Relaxed structures: amorphous Ta59Y22Si19 oxide

A learned potential made each cell by melting and quenching, and DFT then relaxed it at 0 K.

A cell of the glass, with its volume free (O70Si6Ta19Y7), relaxed in r2SCAN+rVV10:
102
Lattice="11.3914 0 0 0 11.3914 0 0 0 11.3914" pbc="T T T"
Ta 8.477 5.532 0.039
O 5.991 10.745 0.02
O 11.06 8.687 0.168
Ta 10.189 10.383 0.337
O 11.175 3.379 0.474
O 8.449 9.932 0.791
Si 0.942 7.988 0.896
O 7.257 1.935 1.208
O 1.667 1.34 1.274
O 10.587 0.451 1.431
O 0.744 6.486 1.428
Y 4.383 4.056 1.532
O 8.847 6.736 1.48
O 8.264 4.403 1.736
O 6.262 8.632 1.739
Ta 0.051 2.273 1.875
O 1.248 9.01 2.107
Y 6.903 10.969 2.079
O 5.706 5.664 2.172
O 3.744 7.657 2.234
O 2.817 5.006 2.541
O 3.88 2.088 2.6
O 3.156 10.517 2.601
Ta 2.464 0.781 2.885
Ta 7.959 2.852 2.943
Ta 5.54 7.303 2.917
O 9.87 2.418 3.007
O 10.608 5.145 3.021
O 1.065 3.348 3.145
Ta 1.155 5.528 3.095
Ta 8.905 5.821 3.263
O 6.046 3.092 3.441
Ta 2.67 8.709 3.376
O 7.938 1.023 3.602
O 0.724 0.875 3.746
O 5.338 0.159 3.836
O 1.694 7.15 3.923
O 7.354 7.175 3.858
O 9.684 9.891 3.893
O 8.266 4.277 4.234
O 4.616 8.935 4.178
O 7.025 9.776 4.197
Y 10.002 0.549 4.457
Ta 4.855 2.013 4.456
O 4.654 6.388 4.543
O 9.735 7.084 4.486
Ta 8.606 8.62 4.7
Si 5.536 10.155 4.713
O 3.057 1.237 4.823
O 2.088 9.533 5.078
O 3.859 3.678 5.183
O 1.075 5.045 5.187
Y 1.517 2.816 5.295
O 10.814 2.402 5.783
Ta 4.44 5.306 5.951
O 5.484 1.593 6.166
O 5.287 10.396 6.273
O 6.259 5.199 6.354
O 8.544 8.994 6.466
O 0.809 7.627 6.614
O 8.991 0.698 6.835
Ta 1.482 9.479 6.835
O 11.334 10.458 6.848
Ta 1.179 5.835 6.919
O 3.124 6.274 6.878
O 8.294 3.678 7.071
Ta 9.648 2.388 7.224
Ta 4.39 0.383 7.337
O 2.762 10.871 7.311
O 1.827 3.873 7.387
Si 7.471 5.028 7.398
O 8.442 6.329 7.371
O 3.483 1.989 7.793
O 10.919 5.379 7.846
Y 9.372 10.23 8.078
O 4.271 4.414 8.418
Si 2.989 3.362 8.471
O 2.379 8.623 8.475
O 10.465 8.337 8.583
O 10.604 2.476 8.756
Ta 9.705 6.723 8.753
O 6.857 4.938 8.862
O 5.191 0.04 8.965
O 1.653 5.982 9.066
O 7.438 10.112 9.378
O 4.793 7.118 9.48
Ta 2.857 7.284 9.625
Y 0.334 4.019 9.841
O 2.312 3.196 9.893
O 7.16 1.379 10.032
Ta 5.271 5.232 9.991
O 10.126 10.99 10.042
Si 6.478 11.285 9.968
O 8.415 7.236 10.097
O 10.141 5.586 10.35
O 8.278 3.681 10.762
O 5.686 3.453 11.025
Si 7.115 2.615 11.096
O 3.773 5.336 11.098
Y 6.906 8.537 11.055
O 6.622 6.047 11.211
O 2.183 7.982 11.208

A cell of the glass, with its volume free (O70Si6Ta19Y7), relaxed in r2SCAN+rVV10:
102
Lattice="11.2762 0 0 0 11.2762 0 0 0 11.2762" pbc="T T T"
Ta 5.401 3.065 0.032
Y 10.518 6.464 0.092
O 1.479 7.013 0.101
O 3.692 3.814 0.178
O 5.767 6.792 0.521
O 0.801 4.389 0.561
O 10.937 1.29 0.681
O 4.975 1.144 0.934
O 5.759 9.96 0.94
O 3.537 8.331 1.049
Y 3.546 10.499 1.537
O 3.202 5.793 1.612
O 10.849 8.069 1.752
O 6.04 3.216 1.874
O 9.065 6.213 2.036
Ta 4.62 6.87 2.033
Si 0.592 4.001 2.124
O 7.875 9 2.243
O 10.279 3.518 2.318
Si 6.479 9.766 2.383
Y 1.567 7.306 2.546
O 10.028 10.72 2.54
O 1.52 2.829 2.675
Ta 5.4 1.539 2.829
O 0.37 5.434 2.842
O 1.941 9.615 2.775
Y 10.868 1.351 2.915
Ta 9.678 8.991 2.888
O 5.746 5.812 3.146
O 6.579 11.255 3.076
O 5.364 8.833 3.189
O 3.858 0.555 3.323
Ta 9.494 5.037 3.303
O 8.867 1.707 3.595
O 4.294 2.989 3.617
O 3.504 7.405 3.637
O 7.844 4.474 4.081
Ta 5.688 4.27 4.206
Si 1.403 10.091 4.228
O 1.219 0.408 4.281
O 6.414 2.295 4.456
O 9.183 8.073 4.498
O 11.214 9.409 4.485
Y 2.493 2.167 4.636
O 0.98 7.192 4.703
O 0.145 2.695 4.899
O 3.922 4.85 5.003
O 10.012 5.75 5.025
Ta 4.172 8.62 4.954
Ta 8.106 1.588 5.221
O 2.584 9.593 5.293
Ta 10.745 7.623 5.595
O 8.857 11.113 5.615
O 5.455 9.895 5.692
O 6.125 4.858 5.972
O 9.105 2.831 6.207
O 4.33 7.338 6.222
Y 8.292 5.104 6.366
Ta 11.154 2.517 6.681
O 3.973 1.063 6.787
O 6.873 1.141 6.784
Ta 4.192 5.35 6.816
O 1.749 2.341 6.908
O 10.318 9.201 6.957
Si 9.658 10.706 6.972
Ta 5.471 11.263 6.994
O 8.658 7.134 7.115
O 10.652 0.7 7.242
O 2.345 5.538 7.325
O 0.046 6.84 7.274
O 11.136 4.267 7.437
O 4.181 3.59 7.523
Si 0.799 5.558 7.862
O 5.417 6.006 8.219
O 8.636 10.342 8.239
O 7.986 4.271 8.281
Ta 3.238 2.171 8.422
Ta 8.883 8.367 8.47
O 5.59 10.653 8.7
O 2.323 0.489 8.893
O 1.924 8.965 9.002
O 2.239 3.439 9.447
O 7.27 7.847 9.426
O 0.82 5.593 9.482
O 9.519 2.214 9.584
Si 1.634 10.489 9.564
O 4.616 1.984 9.729
O 0.044 10.741 9.728
O 10.01 7.847 9.783
O 4.629 8.38 9.809
Ta 8.178 3.636 9.944
Ta 5.716 6.841 9.86
O 3.545 6.246 10.108
Ta 10.053 0.654 10.527
O 6.309 4.546 10.463
Ta 2.819 8.116 10.505
Y 6.436 11.273 10.587
O 7.086 2.132 10.698
Ta 2.273 4.905 10.719
O 9.197 4.826 10.852
O 2.374 10.167 11.011
O 8.551 11.017 11.04

A cell of the glass, with its volume free (O70Si6Ta19Y7), relaxed in r2SCAN+rVV10:
102
Lattice="11.1374 0 0 0 11.1374 0 0 0 11.1374" pbc="T T T"
O 9.496 2.122 0.239
O 8.935 7.246 0.239
Ta 3.673 4.865 0.397
Si 8.078 5.905 0.581
Si 4.152 8.191 0.562
O 8.907 4.544 0.765
O 2.048 5.101 1.021
Si 9.234 8.652 0.988
O 0.858 2.73 1.068
O 4.1 2.98 1.108
O 2.81 8.573 1.443
O 4.381 10.762 1.519
O 10.721 8.839 1.558
O 8.013 1.003 1.682
O 6.699 3.453 1.704
O 5.408 8.167 1.662
Ta 8.521 2.94 1.837
Y 0.971 7.051 1.931
O 10.711 0.41 2.03
O 4.789 5.243 1.974
O 7.451 6.213 2.091
Y 6.524 10.624 2.275
O 8.337 8.931 2.364
O 10.142 6.413 2.625
Ta 2.875 10.277 2.562
O 2.185 0.869 2.715
Ta 0.495 1.833 2.715
Ta 5.053 3.261 2.713
O 10.17 3.209 2.803
Ta 5.702 6.709 2.993
O 5.667 1.528 3.381
O 1.343 9.342 3.465
O 1.775 5.735 3.643
Y 10.09 10.01 3.567
Ta 8.759 6.883 3.738
O 7.998 2.805 3.83
O 3.566 3.493 3.913
O 4.19 7.213 4.015
O 5.854 4.897 4.138
O 7.823 11.109 4.137
O 6.879 7.456 4.212
O 3.723 9.996 4.19
O 1.026 3.003 4.273
O 10.606 0.969 4.494
Ta 2.111 4.443 4.807
O 9.655 8.097 4.85
Ta 6.961 1.419 4.961
Y 9.82 3.456 5.007
O 8.961 5.529 5
Ta 2.128 9.496 5.369
O 2.099 0.432 5.588
Si 3.797 7.027 5.576
Si 5.428 4.559 5.702
O 2.26 7.571 5.682
O 0.312 9.769 5.744
O 3.852 5.357 5.779
O 5.493 2.969 5.869
O 5.869 0.344 5.982
O 0.579 4.958 6.005
Ta 0.246 0.624 6.215
O 8.257 2.177 6.36
O 4.751 7.816 6.567
O 0.062 2.452 6.656
Y 10.109 6.676 6.681
Y 4.01 0.674 6.888
O 6.153 5.397 6.879
O 3.105 9.68 7.018
O 2.432 3.664 7.297
O 9.661 4.34 7.283
O 9.989 11.049 7.353
Ta 0.439 4 7.85
O 1.256 0.303 8.021
Ta 8.608 2.808 8.139
O 8.444 6.685 8.079
O 10.85 8.388 8.152
Ta 4.401 8.681 8.318
O 0.462 5.834 8.395
O 4.9 10.523 8.49
Ta 6.891 5.97 8.597
O 7.342 3.966 8.717
O 2.924 7.482 8.691
O 3.882 1.893 8.768
Si 3.074 3.272 8.769
O 5.859 7.563 8.81
Ta -0.001 10.3 8.769
O 10.392 2.873 9.083
O 8.081 1.299 9.167
Ta 1.128 7.521 9.286
O 1.546 3.218 9.471
O 3.848 4.395 9.626
O 1.296 9.366 9.826
O 10.436 0.28 10.13
O 4.262 9.163 10.416
Y 4.335 0.315 10.458
Ta 0.457 1.899 10.591
O 6.958 5.791 10.551
O 1.947 0.854 10.683
Ta 8.375 0.532 10.905
O 0.756 6.912 10.916
O 6.488 0.218 11.082
O 4.018 6.699 11.124
O 8.744 9.799 11.066

A cell of the glass, with its volume free (O70Si6Ta19Y7), relaxed in r2SCAN+rVV10:
102
Lattice="11.4529 0 0 0 11.4529 0 0 0 11.4529" pbc="T T T"
Ta 1.501 7.805 0.05
O 10.646 9.868 0.02
O 5.509 2.148 0.08
O 9.44 0.961 0.234
Ta 7.669 1.623 0.162
Y 5.837 4.508 0.213
O 1.976 2.534 0.314
O 9.417 5.747 0.49
Ta 9.54 8.201 0.471
O 3.348 0.509 0.599
Y 4.866 10.368 0.864
O 0.547 0.447 0.968
O 11.258 7.545 0.981
Si 6.909 7.521 1.345
O 6.018 6.234 1.544
O 8.868 9.809 1.632
Ta 10.34 11.116 1.634
O 2.391 7.186 1.698
O 6.124 8.815 1.901
O 7.379 1.825 1.985
Ta 2.08 1.323 2.055
O 8.398 7.395 2.123
O 5.484 3.808 2.274
Ta 9.423 5.336 2.424
O 5.472 0.085 2.589
O 3.646 2.081 2.738
Ta 5.595 1.963 2.85
O 11.386 9.948 2.758
O 10.041 1.004 2.921
O 10.179 3.672 2.85
O 0.85 2.386 2.992
O 7.847 4.886 3.06
O 1.975 11.37 3.369
Ta 2.523 7.179 3.525
Si 10.779 2.325 3.594
Y 7.429 9.426 3.632
Y 5.859 5.508 3.762
O 10.399 6.248 3.795
O 4.254 7.008 3.876
Si 1.025 10.187 3.942
O 2.021 8.892 4.043
O 1.505 5.712 4.205
O 9.35 9.291 4.556
O 6.045 2.173 4.664
O 6.951 7.488 4.741
Si 0.07 5.963 4.933
O 7.103 11.005 5.085
O 10.727 2.122 5.162
O 4.643 4.486 5.276
O 0.26 10.306 5.373
O 0.26 7.402 5.694
O 4.372 0.013 5.892
O 7.168 5.159 5.89
Ta 10.296 8.649 5.94
Ta 6.12 0.723 6.048
O 11.129 4.832 6.005
Si 7.471 6.775 6.106
O 9.02 7.274 6.401
O 1.843 1.423 6.453
Ta 5.729 3.894 6.605
Y 11.179 0.74 6.775
O 4.669 2.252 7.029
O 7.161 2.393 6.993
Ta 3.309 0.889 7.289
O 6.631 7.111 7.461
O 9.227 0.978 7.558
O 10.38 9.603 7.555
Ta 0.212 4.343 7.787
O 6.247 11.395 7.799
O 1.933 4.87 7.895
O 5.24 4.772 8.105
O 2.74 10.646 8.052
Si 8.256 2.05 8.188
O 0.204 2.584 8.34
O 8.96 3.396 8.747
O 3.662 7.923 8.684
O 10.781 5.339 9.099
O 3.208 1.567 9.216
Y 3.508 5.69 9.165
O 6.866 9.008 9.155
O 0.037 11.443 9.217
Ta 6.794 7.124 9.36
O 7.456 1.418 9.521
Ta 3.132 9.449 9.46
Ta 10.478 9.89 9.475
Ta 6.803 10.821 9.501
O 8.038 5.803 9.571
O 8.762 10.587 9.582
O 1.169 8.955 9.868
O 4.805 10.397 9.978
O 9.789 8.057 10.058
Ta 9.419 4.549 10.286
O 5.364 6.42 10.292
Y 0.195 1.72 10.568
O 1.892 6.331 10.596
O 3.915 4.04 10.655
Ta 3.667 2.159 10.912
O 10.622 3.46 11.137
O 7.858 3.534 11.236
O 7.534 7.799 11.308
O 3.098 9.022 11.449
O 6.786 11.275 11.414
